Relaxed crystal structures

Na4MgNi3O8 (R-3m), relaxed in r2SCAN:
{"group": "R-3m", "cell": {"a": 5.873, "c": 15.68}, "sites": [["Na", "3a", 0, 0, 0], ["Na", "9e", 0.5, 0, 0], ["Mg", "3b", 0, 0, 0.5], ["Ni", "9d", 0.5, 0, 0.5], ["O", "6c", 0, 0, 0.2355], ["O", "18h", 0.1572, 0.8428, 0.1034]]}

Na4Ni3FeO8 (C2/m), relaxed in r2SCAN:
{"group": "C2/m", "cell": {"a": 10.119, "b": 6.043, "c": 6.284, "beta": 123.97}, "sites": [["Na", "2a", 0, 0, 0], ["Na", "2b", 0, 0.5, 0], ["Na", "4e", 0.25, 0.25, 0], ["Ni", "2c", 0, 0, 0.5], ["Ni", "4f", 0.25, 0.25, 0.5], ["Fe", "2d", 0, 0.5, 0.5], ["O", "4i", 0.238, 0, 0.6816], ["O", "4i", 0.2833, 0, 0.2942], ["O", "8j", 0.0238, 0.2535, 0.3022]]}

Cs4LiNi3O8 (Amm2), relaxed in r2SCAN:
{"group": "Amm2", "cell": {"a": 10.958, "b": 5.214, "c": 12.321}, "sites": [["Li", "2a", 0, 0, 0], ["Ni", "4c", 0.2517, 0, 0.0063], ["Ni", "2b", 0.5, 0, 0.0044], ["O", "4c", 0.1383, 0, 0.1052], ["O", "4c", 0.1425, 0, 0.9037], ["O", "4c", 0.3788, 0, 0.1028], ["O", "4c", 0.3773, 0, 0.9084], ["Cs", "2a", 0, 0, 0.6908], ["Cs", "2b", 0.5, 0, 0.691], ["Cs", "4c", 0.2568, 0, 0.3192]]}

Cs4CuNi3O8 (Amm2), relaxed in r2SCAN:
{"group": "Amm2", "cell": {"a": 10.784, "b": 5.33, "c": 12.17}, "sites": [["Cu", "2a", 0, 0, 0], ["Ni", "4c", 0.2507, 0, 0.0029], ["Ni", "2b", 0.5, 0, -0.0004], ["O", "4c", 0.1244, 0, 0.101], ["O", "4c", 0.1271, 0, 0.9019], ["O", "4c", 0.3768, 0, 0.1], ["O", "4c", 0.3736, 0, 0.9024], ["Cs", "2a", 0, 0, 0.6849], ["Cs", "2b", 0.5, 0, 0.684], ["Cs", "4c", 0.2493, 0, 0.3178]]}

Na4Ni3InO8 (C2/m), relaxed in r2SCAN:
{"group": "C2/m", "cell": {"a": 10.44, "b": 6.067, "c": 6.306, "beta": 123.28}, "sites": [["Na", "2a", 0, 0, 0], ["Na", "2b", 0, 0.5, 0], ["Na", "4e", 0.25, 0.25, 0], ["Ni", "2c", 0, 0, 0.5], ["Ni", "4f", 0.25, 0.25, 0.5], ["In", "2d", 0, 0.5, 0.5], ["O", "4i", 0.2424, 0, 0.6973], ["O", "4i", 0.2566, 0, 0.2885], ["O", "8j", 0.0307, 0.2341, 0.3075]]}

Na4Ni3TeO8 (R-3m), relaxed in r2SCAN:
{"group": "R-3m", "cell": {"a": 6.127, "c": 15.832}, "sites": [["Na", "3a", 0, 0, 0], ["Na", "9e", 0.5, 0, 0], ["Te", "3b", 0, 0, 0.5], ["Ni", "9d", 0.5, 0, 0.5], ["O", "6c", 0, 0, 0.2314], ["O", "18h", 0.1799, 0.8201, 0.0985]]}

Rb4Ni3RhO8 (Amm2), relaxed in r2SCAN:
{"group": "Amm2", "cell": {"a": 10.903, "b": 4.898, "c": 11.889}, "sites": [["Rh", "2a", 0, 0, 0], ["Ni", "4c", 0.2544, 0, 0.0073], ["Ni", "2b", 0.5, 0, 0.005], ["O", "4c", 0.1292, 0, 0.1104], ["O", "4c", 0.1347, 0, 0.8975], ["O", "4c", 0.3785, 0, 0.1075], ["O", "4c", 0.3763, 0, 0.9059], ["Rb", "2a", 0, 0, 0.695], ["Rb", "2b", 0.5, 0, 0.6948], ["Rb", "4c", 0.2565, 0, 0.317]]}

Cs4Ni3IrO8 (Amm2), relaxed in r2SCAN:
{"group": "Amm2", "cell": {"a": 10.978, "b": 5.383, "c": 12.213}, "sites": [["Ir", "2a", 0, 0, 0], ["Ni", "4c", 0.2563, 0, 0.0072], ["Ni", "2b", 0.5, 0, 0.0061], ["O", "4c", 0.1283, 0, 0.1061], ["O", "4c", 0.1331, 0, 0.9006], ["O", "4c", 0.379, 0, 0.1059], ["O", "4c", 0.3771, 0, 0.9097], ["Cs", "2a", 0, 0, 0.6892], ["Cs", "2b", 0.5, 0, 0.6871], ["Cs", "4c", 0.2593, 0, 0.3244]]}

Cs4Ni3IrO8 (C2/m), relaxed in r2SCAN:
{"group": "C2/m", "cell": {"a": 10.458, "b": 6.384, "c": 9.792, "beta": 88.88}, "sites": [["Ir", "2a", 0, 0, 0], ["Ni", "2c", 0, 0, 0.5], ["Ni", "4i", 0.003, 0, 0.247], ["O", "8j", 0.0714, 0.1953, 0.1242], ["O", "8j", 0.9492, 0.1888, 0.3733], ["Cs", "4i", 0.3473, 0, 0.1411], ["Cs", "4i", 0.3371, 0, 0.6197]]}

Cs4Ni3IrO8 (C2/m), relaxed in r2SCAN:
{"group": "C2/m", "cell": {"a": 14.147, "b": 6.357, "c": 9.715, "beta": 132.14}, "sites": [["Ir", "2a", 0, 0, 0], ["Ni", "2c", 0, 0, 0.5], ["Ni", "4i", -0.0014, 0, 0.2472], ["O", "8j", 0.0702, 0.1947, 0.1964], ["O", "8j", 0.942, 0.1887, 0.3173], ["Cs", "4i", 0.3454, 0, 0.4699], ["Cs", "4i", 0.3392, 0, 0.9749]]}
